Relaxed point defects in Al5C3N (P63mc)

Each is one defect in a periodic cell, named by the atoms that it adds and removes. Nearby atoms may have rearranged, and its site needn't be the most stable one. Unless it was free, the lattice is the bulk crystal's, which may come from another functional.

N in place of one Al atom (Al69C42N15, charge -2), loosely relaxed in r2SCAN:
126
Lattice="-6.5787 -5.6973 0 -8.2234 2.8487 0 -1.6447 2.8487 -21.6823" pbc="T T T"
Al -11.535 -0.915 -19.927
Al -8.279 -0.92 -19.928
Al -13.198 1.934 -19.939
Al -9.943 1.942 -19.936
Al -6.632 1.933 -19.922
Al -3.33 1.916 -19.939
Al -8.255 4.756 -19.92
C -8.252 -2.824 -19.594
C -13.19 0.02 -19.593
C -9.905 0.029 -19.58
C -6.632 0.029 -19.593
C -8.271 2.869 -19.577
C -4.978 2.88 -19.591
C -11.576 2.886 -19.55
Al -8.248 -2.833 -17.659
Al -13.181 0.015 -17.66
Al -9.891 0.024 -17.653
Al -6.606 0.014 -17.66
Al -8.255 2.858 -17.652
Al -4.958 2.866 -17.659
Al -11.545 2.868 -17.642
N -14.825 -0.934 -16.986
N -11.537 -0.931 -16.987
N -8.245 -0.935 -16.987
N -4.966 -0.94 -16.98
N -9.89 1.914 -16.972
N -6.599 1.912 -16.985
N -3.311 1.926 -16.978
Al -14.801 -0.943 -15.155
Al -11.513 -0.943 -15.156
Al -8.221 -0.944 -15.156
Al -4.936 -0.946 -15.15
Al -6.578 1.904 -15.154
Al -9.868 1.905 -15.145
Al -3.289 1.912 -15.149
C -8.216 -2.847 -14.217
C -13.153 0 -14.216
C -9.863 -0.002 -14.219
C -6.574 0 -14.217
C -3.286 0.001 -14.217
C -8.217 2.849 -14.217
C -4.93 2.85 -14.217
Al -13.144 -1.907 -13.158
Al -9.855 -1.903 -13.157
Al -6.568 -1.909 -13.156
Al -11.498 0.936 -13.157
Al -8.21 0.936 -13.158
Al -4.92 0.942 -13.157
Al -9.854 3.79 -13.157
C -13.118 -1.917 -11.273
C -9.827 -1.918 -11.273
C -6.541 -1.921 -11.271
C -11.471 0.922 -11.27
C -8.185 0.925 -11.275
C -4.893 0.929 -11.274
C -1.606 0.925 -11.275
Al -8.19 -2.871 -10.861
Al -13.12 -0.018 -10.87
Al -9.823 -0.024 -10.853
Al -6.541 -0.017 -10.861
Al -3.251 -0.025 -10.866
Al -8.183 2.821 -10.86
Al -4.891 2.832 -10.86
Al -13.114 -1.916 -9.038
Al -9.822 -1.925 -8.988
Al -6.535 -1.926 -9.04
Al -11.47 0.918 -9.028
Al -8.177 0.921 -8.99
Al -4.887 0.924 -9.031
Al -1.599 0.918 -9.031
C -11.476 -2.872 -8.763
C -8.173 -2.88 -8.755
C -6.527 -0.031 -8.756
C -3.245 -0.032 -8.755
C -8.173 2.827 -8.765
C -13.117 -0.02 -8.724
C -9.828 -0.022 -8.717
Al -11.458 -2.879 -6.808
Al -8.158 -2.903 -6.794
Al -4.906 -2.87 -6.75
Al -6.501 -0.035 -6.795
Al -3.228 -0.037 -6.8
Al -8.153 2.814 -6.811
Al -9.803 -0.038 -6.73
N -9.813 -1.992 -6.24
N -13.106 -1.928 -6.168
N -8.107 0.943 -6.239
N -4.845 0.933 -6.21
N -1.577 0.868 -6.22
N -6.554 -1.917 -6.132
N -11.473 0.919 -6.112
Al -9.721 -2.055 -4.374
Al -1.596 0.848 -4.363
Al -8.001 0.889 -4.374
Al -13.134 -1.912 -4.307
Al -3.415 -1.855 -4.253
Al -4.846 0.978 -4.349
Al -6.69 -1.849 -4.228
N -9.434 -0.247 -4.044
C -8.203 -3.054 -3.517
C -6.394 0.073 -3.508
C -4.985 -2.863 -3.39
C -11.457 -2.804 -3.423
C -3.272 0.012 -3.404
C -8.185 2.764 -3.427
C -10.162 0.156 -2.954
Al -6.635 -3.773 -2.38
Al -9.804 -3.75 -2.369
Al -6.576 1.814 -2.365
Al -11.617 -0.999 -2.263
Al -5.011 -0.881 -2.35
Al -1.645 -0.846 -2.269
C -9.905 -3.771 -0.465
C -6.628 -3.778 -0.471
C -6.609 1.917 -0.461
C -11.593 -0.934 -0.375
C -8.295 -0.911 -0.361
C -4.98 -0.917 -0.45
C -1.691 -0.892 -0.379
Al -9.909 0.02 -0.164
Al -6.6 -5.671 -0.055
Al -11.547 -2.837 -0.053
Al -8.265 -2.782 -0.132
Al -4.998 -2.816 -0.062
Al -6.663 0.002 -0.113
Al -3.342 0.039 -0.053

N in place of one Al atom (Al69C42N15, charge -4), loosely relaxed in r2SCAN:
126
Lattice="-6.5787 -5.6973 0 -8.2234 2.8487 0 -1.6447 2.8487 -21.6823" pbc="T T T"
Al -11.512 -0.925 -19.957
Al -8.263 -0.932 -19.958
Al -13.153 1.938 -19.982
Al -9.91 1.922 -19.991
Al -6.613 1.924 -19.957
Al -3.309 1.88 -19.98
Al -8.231 4.744 -19.952
C -8.236 -2.842 -19.612
C -13.17 0.02 -19.611
C -9.885 0.006 -19.56
C -6.603 0.013 -19.612
C -8.238 2.865 -19.564
C -4.949 2.861 -19.611
C -11.543 2.869 -19.536
Al -8.233 -2.845 -17.678
Al -13.165 0.01 -17.678
Al -9.875 0.012 -17.657
Al -6.581 0.002 -17.679
Al -8.236 2.851 -17.659
Al -4.939 2.852 -17.679
Al -11.521 2.855 -17.645
N -14.809 -0.936 -16.979
N -11.532 -0.947 -16.98
N -8.221 -0.948 -16.984
N -13.173 1.896 -16.966
N -9.871 1.906 -16.954
N -6.577 1.896 -16.979
N -3.294 1.922 -16.967
Al -11.511 -0.951 -15.153
Al -8.206 -0.955 -15.157
Al -4.93 -0.955 -15.138
Al -14.792 -0.945 -15.15
Al -9.861 1.903 -15.134
Al -6.565 1.898 -15.149
Al -3.28 1.905 -15.139
C -8.207 -2.853 -14.207
C -13.145 -0.007 -14.199
C -9.857 -0.008 -14.228
C -6.567 -0.007 -14.208
C -3.281 -0.004 -14.2
C -8.208 2.848 -14.21
C -4.926 2.843 -14.209
Al -9.85 -1.894 -13.152
Al -8.213 0.926 -13.153
Al -13.142 -1.916 -13.135
Al -6.568 -1.911 -13.133
Al -11.482 0.92 -13.133
Al -4.92 0.938 -13.135
Al -9.848 3.789 -13.135
C -13.124 -1.918 -11.251
C -9.832 -1.907 -11.28
C -8.202 0.921 -11.283
C -4.902 0.93 -11.251
C -1.612 0.927 -11.253
C -6.549 -1.917 -11.249
C -11.461 0.913 -11.248
Al -8.219 -2.857 -10.824
Al -11.453 -2.849 -10.826
Al -13.115 -0.009 -10.84
Al -9.812 -0.034 -10.77
Al -6.574 -0.003 -10.825
Al -3.257 -0.039 -10.838
Al -8.19 2.796 -10.826
Al -13.126 -1.909 -9.029
Al -6.546 -1.924 -9.027
Al -4.897 0.926 -9.024
Al -1.607 0.919 -9.019
Al -11.47 0.917 -8.921
Al -9.834 -1.921 -8.766
Al -8.188 0.923 -8.774
C -11.5 -2.874 -8.749
C -8.176 -2.884 -8.738
C -13.131 -0.016 -8.711
C -6.529 -0.034 -8.739
C -3.254 -0.022 -8.739
C -8.182 2.84 -8.747
C -9.838 -0.019 -8.602
Al -11.509 -2.903 -6.787
Al -8.162 -2.934 -6.767
Al -6.485 -0.031 -6.767
Al -3.25 -0.019 -6.774
Al -8.143 2.858 -6.781
Al -4.937 -2.838 -6.727
Al -9.814 -0.038 -6.451
N -9.84 -2.113 -6.307
N -8.019 1.019 -6.289
N -13.116 -1.884 -6.155
N -4.866 0.934 -6.204
N -1.581 0.859 -6.202
N -6.595 -1.908 -6.123
N -11.571 0.983 -6.121
N -9.462 -0.256 -4.475
Al -9.74 -2.045 -4.402
Al -8.043 0.875 -4.383
Al -13.162 -1.865 -4.283
Al -1.629 0.858 -4.335
Al -4.879 1.007 -4.336
Al -6.766 -1.816 -4.204
Al -3.477 -1.806 -4.247
C -8.241 -3.042 -3.515
C -6.428 0.101 -3.505
C -11.485 -2.776 -3.443
C -5.079 -2.819 -3.382
C -3.33 0.082 -3.393
C -8.194 2.785 -3.44
C -10.241 0.228 -3.251
Al -9.834 -3.741 -2.388
Al -6.657 -3.746 -2.394
Al -11.534 -0.925 -2.357
Al -5.043 -0.871 -2.37
Al -1.649 -0.937 -2.36
Al -6.605 1.836 -2.39
C -9.887 -3.778 -0.471
C -6.612 -3.791 -0.476
C -4.96 -0.924 -0.462
C -6.591 1.909 -0.476
C -11.554 -0.933 -0.441
C -1.669 -0.919 -0.445
C -8.24 -0.939 -0.335
Al -9.841 -0.015 -0.285
Al -8.245 -2.782 -0.158
Al -11.53 -2.833 -0.097
Al -4.971 -2.83 -0.105
Al -6.649 -0.011 -0.142
Al -3.313 0.022 -0.097
Al -0.013 0.011 -0.096

N in place of one Al atom (Al69C42N15, charge +1, atomic moments summing to 0.6 μB), loosely relaxed in r2SCAN:
126
Lattice="-6.5787 -5.6973 0 -8.2234 2.8487 0 -1.6447 2.8487 -21.6823" pbc="T T T"
Al -11.411 -1.039 -19.937
Al -9.83 1.833 -19.931
Al -13.242 1.897 -19.933
Al -6.713 1.857 -19.937
Al -3.251 1.967 -19.932
Al -8.198 4.884 -19.935
C -8.198 -2.45 -19.581
N -8.217 -0.941 -19.607
C -9.522 -0.221 -19.58
C -6.946 -0.186 -19.577
C -13.035 0.003 -19.6
C -4.993 2.743 -19.599
C -11.519 2.846 -19.596
C -8.293 2.952 -19.597
Al -8.218 -2.8 -17.564
Al -13.128 0 -17.646
Al -9.828 -0.031 -17.561
Al -6.628 -0.02 -17.557
Al -11.516 2.848 -17.644
Al -4.949 2.822 -17.646
Al -8.244 2.874 -17.645
N -11.498 -0.957 -17.018
N -14.804 -0.929 -17.017
N -13.172 1.911 -17.019
N -9.876 1.885 -17.018
N -6.598 1.891 -17.016
N -3.278 1.905 -17.019
N -8.226 -0.949 -16.919
Al -14.799 -0.94 -15.16
Al -11.509 -0.95 -15.161
Al -4.932 -0.943 -15.161
Al -9.87 1.904 -15.161
Al -6.583 1.904 -15.16
Al -3.288 1.901 -15.162
Al -8.223 -0.945 -15.091
C -13.154 0.002 -14.258
C -3.289 0.002 -14.258
C -4.934 2.848 -14.257
C -8.223 2.852 -14.258
C -8.223 -2.855 -14.239
C -9.874 0.005 -14.239
C -6.571 0.006 -14.239
Al -13.156 -1.902 -13.175
Al -9.879 -1.912 -13.164
Al -6.563 -1.91 -13.163
Al -11.508 0.944 -13.171
Al -4.935 0.943 -13.172
Al -8.223 0.962 -13.164
Al -9.867 3.8 -13.171
C -13.153 -1.899 -11.294
C -9.864 -1.9 -11.286
C -6.573 -1.901 -11.286
C -11.509 0.949 -11.291
C -4.928 0.95 -11.291
C -1.64 0.949 -11.291
C -8.218 0.951 -11.286
Al -8.219 -2.849 -10.889
Al -13.153 -0.001 -10.886
Al -9.865 0.001 -10.891
Al -6.575 0 -10.892
Al -3.284 0 -10.892
Al -4.933 2.85 -10.889
Al -8.22 2.852 -10.886
Al -13.155 -1.901 -9.054
Al -9.866 -1.899 -9.065
Al -6.575 -1.899 -9.059
Al -11.509 0.949 -9.065
Al -8.22 0.949 -9.065
Al -4.931 0.949 -9.072
Al -1.643 0.949 -9.058
C -11.51 -2.85 -8.767
C -8.222 -2.848 -8.763
C -13.154 0 -8.763
C -9.866 0 -8.767
C -6.575 0.002 -8.767
C -3.29 0 -8.767
C -8.222 2.848 -8.763
Al -11.504 -2.851 -6.825
Al -8.225 -2.846 -6.819
Al -4.925 -2.845 -6.819
Al -9.865 0 -6.824
Al -6.576 0.005 -6.826
Al -3.29 -0.002 -6.825
Al -8.221 2.843 -6.819
N -13.146 -1.905 -6.187
N -9.873 -1.896 -6.175
N -6.574 -1.894 -6.187
N -8.218 0.938 -6.175
N -4.93 0.948 -6.159
N -1.647 0.943 -6.187
N -11.499 0.954 -6.175
Al -13.125 -1.917 -4.358
Al -6.583 -1.869 -4.358
Al -1.673 0.923 -4.358
Al -9.867 -1.902 -4.337
Al -3.288 -1.905 -4.336
Al -8.225 0.945 -4.337
Al -4.934 0.946 -4.318
C -11.509 -2.847 -3.376
C -8.241 -2.842 -3.449
C -4.919 -2.838 -3.448
C -9.868 -0.001 -3.374
C -6.582 0.001 -3.376
C -3.289 -0.006 -3.376
C -8.221 2.828 -3.448
Al -6.579 -3.797 -2.529
Al -9.841 -3.805 -2.338
Al -8.232 -0.96 -2.333
Al -4.957 -0.963 -2.339
Al -11.523 -0.935 -2.333
Al -1.63 -0.944 -2.332
Al -6.584 1.93 -2.339
C -6.582 -3.8 -0.708
C -9.83 -3.826 -0.427
C -8.238 -0.979 -0.42
C -4.984 -0.969 -0.427
C -11.54 -0.927 -0.418
C -1.618 -0.943 -0.419
C -6.577 1.947 -0.428
Al -6.575 -5.581 -0.131
Al -8.125 -2.914 -0.136
Al -5.044 -2.904 -0.138
Al -11.455 -2.847 -0.061
Al -3.318 -0.054 -0.059
Al -6.617 0.049 -0.061
Al -9.873 -0.002 -0.029

N in place of one Al atom (Al69C42N15, charge -1, atomic moments summing to 0.6 μB), loosely relaxed in r2SCAN:
126
Lattice="-6.5787 -5.6973 0 -8.2234 2.8487 0 -1.6447 2.8487 -21.6823" pbc="T T T"
Al -11.531 -0.924 -19.917
Al -8.274 -0.931 -19.917
Al -13.195 1.917 -19.938
Al -9.936 1.924 -19.934
Al -6.634 1.924 -19.905
Al -3.333 1.914 -19.932
Al -8.256 4.752 -19.907
C -8.251 -2.828 -19.59
C -13.185 0.013 -19.588
C -9.899 0.022 -19.571
C -6.623 0.024 -19.588
C -11.573 2.883 -19.554
C -8.27 2.869 -19.563
C -4.98 2.875 -19.586
Al -8.244 -2.832 -17.64
Al -13.175 0.014 -17.641
Al -9.884 0.022 -17.63
Al -6.597 0.013 -17.64
Al -11.534 2.868 -17.622
Al -8.25 2.86 -17.624
Al -4.956 2.865 -17.64
N -14.82 -0.931 -16.99
N -11.532 -0.933 -16.991
N -8.238 -0.934 -16.991
N -4.957 -0.938 -16.987
N -9.885 1.914 -16.975
N -6.594 1.911 -16.989
N -3.307 1.925 -16.985
Al -14.799 -0.94 -15.151
Al -11.511 -0.943 -15.152
Al -8.221 -0.943 -15.152
Al -4.936 -0.944 -15.148
Al -9.867 1.907 -15.14
Al -6.577 1.906 -15.15
Al -3.288 1.911 -15.147
C -8.216 -2.845 -14.227
C -13.151 0.002 -14.226
C -9.863 0 -14.227
C -6.575 0.001 -14.227
C -3.286 0.002 -14.226
C -8.216 2.853 -14.227
C -4.929 2.85 -14.227
Al -13.143 -1.907 -13.16
Al -9.855 -1.903 -13.159
Al -6.568 -1.907 -13.159
Al -11.499 0.938 -13.156
Al -8.21 0.939 -13.16
Al -4.921 0.941 -13.16
Al -9.855 3.793 -13.16
C -13.119 -1.917 -11.278
C -9.828 -1.917 -11.278
C -6.542 -1.92 -11.276
C -11.473 0.924 -11.272
C -8.187 0.927 -11.28
C -4.896 0.93 -11.279
C -1.608 0.927 -11.28
Al -8.19 -2.87 -10.868
Al -13.122 -0.018 -10.876
Al -9.825 -0.022 -10.861
Al -6.543 -0.017 -10.869
Al -3.252 -0.023 -10.872
Al -8.185 2.824 -10.868
Al -4.893 2.833 -10.867
Al -6.537 -1.924 -9.051
Al -13.116 -1.916 -9.048
Al -9.824 -1.923 -9.006
Al -11.473 0.921 -9.038
Al -8.178 0.922 -9.008
Al -4.89 0.927 -9.041
Al -1.6 0.92 -9.041
C -11.478 -2.87 -8.767
C -8.176 -2.877 -8.759
C -6.529 -0.029 -8.761
C -3.247 -0.029 -8.762
C -8.176 2.827 -8.77
C -13.12 -0.019 -8.73
C -9.83 -0.021 -8.727
Al -11.46 -2.876 -6.818
Al -8.161 -2.897 -6.805
Al -4.908 -2.87 -6.765
Al -9.808 -0.036 -6.755
Al -6.503 -0.034 -6.806
Al -3.229 -0.033 -6.813
Al -8.157 2.812 -6.822
N -9.816 -1.981 -6.231
N -13.11 -1.928 -6.168
N -8.116 0.938 -6.233
N -4.845 0.936 -6.208
N -1.579 0.873 -6.222
N -6.554 -1.916 -6.13
N -11.473 0.92 -6.114
Al -9.721 -2.058 -4.375
Al -8.001 0.89 -4.379
Al -1.595 0.853 -4.374
Al -4.852 0.977 -4.355
Al -13.135 -1.914 -4.316
Al -3.431 -1.842 -4.27
Al -6.692 -1.85 -4.237
N -9.431 -0.248 -3.996
C -8.204 -3.055 -3.507
C -6.398 0.071 -3.502
C -4.978 -2.863 -3.378
C -11.461 -2.805 -3.41
C -3.274 0.012 -3.396
C -8.187 2.764 -3.413
C -10.171 0.16 -2.933
Al -9.807 -3.751 -2.376
Al -6.634 -3.78 -2.39
Al -5.014 -0.885 -2.356
Al -6.575 1.811 -2.372
Al -11.631 -1.008 -2.268
Al -1.651 -0.826 -2.278
C -9.903 -3.774 -0.461
C -6.619 -3.781 -0.467
C -6.61 1.912 -0.456
C -11.586 -0.941 -0.37
C -8.3 -0.919 -0.35
C -4.99 -0.92 -0.443
C -1.692 -0.886 -0.379
Al -9.907 0.036 -0.165
Al -8.256 -2.79 -0.128
Al -4.992 -2.813 -0.05
Al -6.662 0.01 -0.084
Al -6.595 -5.669 -0.047
Al -11.542 -2.842 -0.044
Al -3.346 0.041 -0.043

N in place of one Al atom (Al69C42N15, charge -3, atomic moments summing to 0.6 μB), loosely relaxed in r2SCAN:
126
Lattice="-6.5787 -5.6973 0 -8.2234 2.8487 0 -1.6447 2.8487 -21.6823" pbc="T T T"
Al -13.172 1.935 -19.97
Al -3.319 1.897 -19.967
Al -11.527 -0.923 -19.945
Al -8.263 -0.928 -19.945
Al -9.926 1.935 -19.941
Al -6.614 1.925 -19.943
Al -8.242 4.757 -19.939
C -8.245 -2.834 -19.605
C -13.179 0.021 -19.604
C -9.893 0.019 -19.579
C -6.612 0.02 -19.604
C -8.251 2.867 -19.58
C -4.96 2.87 -19.602
C -11.557 2.877 -19.547
Al -8.24 -2.841 -17.67
Al -13.172 0.014 -17.67
Al -9.881 0.016 -17.656
Al -6.59 0.007 -17.67
Al -8.241 2.855 -17.658
Al -4.945 2.858 -17.669
Al -11.533 2.862 -17.642
N -14.814 -0.937 -16.988
N -11.531 -0.938 -16.989
N -8.232 -0.941 -16.99
N -4.955 -0.946 -16.973
N -9.879 1.91 -16.97
N -6.588 1.906 -16.988
N -3.301 1.921 -16.974
Al -14.795 -0.945 -15.153
Al -11.513 -0.945 -15.156
Al -8.212 -0.95 -15.159
Al -6.57 1.903 -15.154
Al -4.931 -0.949 -15.14
Al -9.865 1.903 -15.142
Al -3.285 1.906 -15.142
C -8.21 -2.851 -14.22
C -13.147 -0.003 -14.21
C -9.861 -0.005 -14.232
C -6.571 -0.003 -14.219
C -3.281 -0.002 -14.21
C -8.213 2.849 -14.22
C -4.93 2.848 -14.22
Al -9.852 -1.897 -13.162
Al -8.215 0.93 -13.159
Al -13.143 -1.911 -13.144
Al -6.571 -1.91 -13.144
Al -11.484 0.926 -13.139
Al -4.922 0.943 -13.145
Al -9.848 3.788 -13.144
C -13.121 -1.919 -11.26
C -9.83 -1.91 -11.29
C -6.547 -1.918 -11.259
C -11.462 0.915 -11.25
C -8.199 0.921 -11.285
C -4.9 0.932 -11.261
C -1.608 0.927 -11.261
Al -13.119 -0.013 -10.853
Al -3.255 -0.033 -10.851
Al -11.452 -2.85 -10.836
Al -8.214 -2.859 -10.836
Al -9.812 -0.038 -10.795
Al -6.566 -0.006 -10.839
Al -8.186 2.8 -10.839
Al -13.121 -1.912 -9.036
Al -6.541 -1.926 -9.037
Al -11.468 0.915 -8.97
Al -4.893 0.924 -9.034
Al -1.605 0.919 -9.03
C -11.491 -2.875 -8.753
Al -9.829 -1.919 -8.808
Al -8.187 0.92 -8.836
C -8.179 2.835 -8.754
C -8.174 -2.883 -8.744
C -13.126 -0.018 -8.716
C -6.527 -0.034 -8.747
C -3.251 -0.026 -8.745
C -9.836 -0.018 -8.621
Al -11.494 -2.9 -6.795
Al -8.154 -2.926 -6.779
Al -6.486 -0.037 -6.783
Al -3.243 -0.03 -6.786
Al -8.147 2.843 -6.796
Al -4.921 -2.85 -6.737
Al -9.813 -0.032 -6.511
N -9.828 -2.072 -6.285
N -8.044 0.99 -6.273
N -13.113 -1.903 -6.16
N -4.858 0.931 -6.204
N -1.578 0.862 -6.207
N -6.577 -1.914 -6.124
N -11.542 0.963 -6.103
Al -9.735 -2.046 -4.397
Al -8.025 0.879 -4.388
Al -13.153 -1.888 -4.296
N -9.486 -0.231 -4.347
Al -1.618 0.858 -4.348
Al -4.867 0.992 -4.341
Al -6.731 -1.834 -4.216
Al -3.434 -1.838 -4.234
C -8.228 -3.043 -3.512
C -6.418 0.087 -3.501
C -11.475 -2.789 -3.435
C -5.041 -2.842 -3.382
C -3.305 0.053 -3.394
C -8.192 2.775 -3.433
C -10.194 0.19 -3.126
Al -6.646 -3.758 -2.389
Al -9.822 -3.746 -2.383
Al -5.028 -0.876 -2.364
Al -6.594 1.824 -2.382
Al -11.571 -0.958 -2.323
Al -1.642 -0.899 -2.325
C -9.895 -3.774 -0.468
C -6.617 -3.785 -0.473
C -4.967 -0.922 -0.457
C -6.6 1.913 -0.47
C -11.571 -0.934 -0.417
C -1.678 -0.906 -0.419
C -8.261 -0.927 -0.339
Al -9.878 0.005 -0.248
Al -6.595 -5.679 -0.081
Al -11.538 -2.835 -0.083
Al -8.253 -2.795 -0.13
Al -4.981 -2.824 -0.089
Al -6.641 0.002 -0.113
Al -3.325 0.03 -0.083

C in place of one Al atom (Al69C43N14, charge +1), loosely relaxed in r2SCAN:
126
Lattice="-6.5787 -5.6973 0 -8.2234 2.8487 0 -1.6447 2.8487 -21.6823" pbc="T T T"
Al -11.421 -1.026 -19.927
Al -9.836 1.837 -19.923
Al -13.232 1.901 -19.925
Al -6.695 1.861 -19.925
Al -3.25 1.962 -19.921
Al -8.206 4.869 -19.924
C -8.2 -2.468 -19.588
C -8.216 -0.939 -19.62
C -9.542 -0.205 -19.589
C -6.921 -0.176 -19.585
C -13.05 0.003 -19.6
C -11.517 2.848 -19.595
C -4.984 2.757 -19.599
C -8.285 2.939 -19.597
Al -13.131 0.001 -17.651
Al -4.945 2.826 -17.651
Al -8.218 -2.796 -17.579
Al -9.824 -0.031 -17.577
Al -6.631 -0.022 -17.573
Al -11.516 2.85 -17.649
Al -8.243 2.87 -17.65
N -11.493 -0.952 -17.025
N -14.809 -0.929 -17.023
N -4.955 -0.935 -17.027
N -9.876 1.882 -17.025
N -6.596 1.887 -17.024
N -3.272 1.909 -17.025
N -8.226 -0.948 -16.921
Al -14.801 -0.94 -15.165
Al -11.507 -0.947 -15.166
Al -4.935 -0.942 -15.168
Al -9.87 1.901 -15.166
Al -6.583 1.901 -15.166
Al -3.285 1.903 -15.166
Al -8.223 -0.945 -15.094
C -13.155 0.003 -14.266
C -3.289 0.001 -14.266
C -4.934 2.849 -14.266
C -8.224 2.851 -14.265
C -8.222 -2.854 -14.241
C -9.874 0.004 -14.241
C -6.571 0.005 -14.242
Al -13.156 -1.902 -13.182
Al -9.879 -1.912 -13.167
Al -6.563 -1.91 -13.166
Al -11.508 0.944 -13.176
Al -4.935 0.943 -13.178
Al -8.223 0.962 -13.167
Al -9.867 3.799 -13.176
C -13.154 -1.9 -11.3
C -9.865 -1.901 -11.289
C -6.573 -1.902 -11.287
C -11.51 0.948 -11.295
C -4.929 0.949 -11.297
C -1.64 0.947 -11.294
C -8.219 0.95 -11.289
Al -8.22 -2.85 -10.891
Al -13.153 -0.002 -10.889
Al -9.865 0 -10.894
Al -6.574 0 -10.894
Al -3.285 0 -10.894
Al -4.934 2.849 -10.892
Al -8.22 2.851 -10.889
Al -13.155 -1.901 -9.053
Al -9.866 -1.9 -9.066
Al -6.575 -1.9 -9.059
Al -11.509 0.949 -9.065
Al -8.22 0.948 -9.067
Al -4.931 0.949 -9.073
Al -1.643 0.948 -9.058
C -11.51 -2.851 -8.767
C -8.222 -2.848 -8.763
C -13.154 -0.001 -8.763
C -9.866 0 -8.768
C -6.575 0.002 -8.768
C -3.29 0 -8.767
C -8.222 2.848 -8.763
Al -11.505 -2.851 -6.824
Al -8.225 -2.846 -6.818
Al -4.925 -2.847 -6.817
Al -9.865 0 -6.823
Al -6.576 0.004 -6.824
Al -3.29 -0.003 -6.824
Al -8.221 2.842 -6.817
N -13.147 -1.906 -6.183
N -9.874 -1.896 -6.173
N -6.574 -1.895 -6.184
N -8.218 0.937 -6.174
N -4.929 0.947 -6.157
N -1.648 0.943 -6.183
N -11.5 0.953 -6.173
Al -13.125 -1.919 -4.354
Al -6.583 -1.868 -4.355
Al -1.674 0.923 -4.354
Al -9.866 -1.902 -4.333
Al -3.289 -1.907 -4.333
Al -8.225 0.944 -4.334
Al -4.933 0.945 -4.314
C -11.508 -2.848 -3.37
C -8.24 -2.843 -3.444
C -4.921 -2.839 -3.443
C -9.869 -0.001 -3.37
C -6.582 0 -3.371
C -3.29 -0.007 -3.37
C -8.223 2.828 -3.443
Al -6.58 -3.798 -2.526
Al -9.841 -3.803 -2.332
Al -8.23 -0.96 -2.327
Al -4.957 -0.964 -2.331
Al -11.525 -0.935 -2.327
Al -1.63 -0.944 -2.326
Al -6.585 1.928 -2.331
C -6.582 -3.799 -0.704
C -9.83 -3.821 -0.42
C -8.237 -0.981 -0.413
C -4.981 -0.97 -0.419
C -11.543 -0.925 -0.412
C -1.615 -0.94 -0.412
C -6.58 1.945 -0.42
Al -6.574 -5.578 -0.121
Al -8.125 -2.914 -0.125
Al -5.045 -2.903 -0.128
Al -11.461 -2.845 -0.051
Al -9.872 -0.001 -0.024
Al -6.615 0.045 -0.049
Al -3.314 -0.049 -0.049
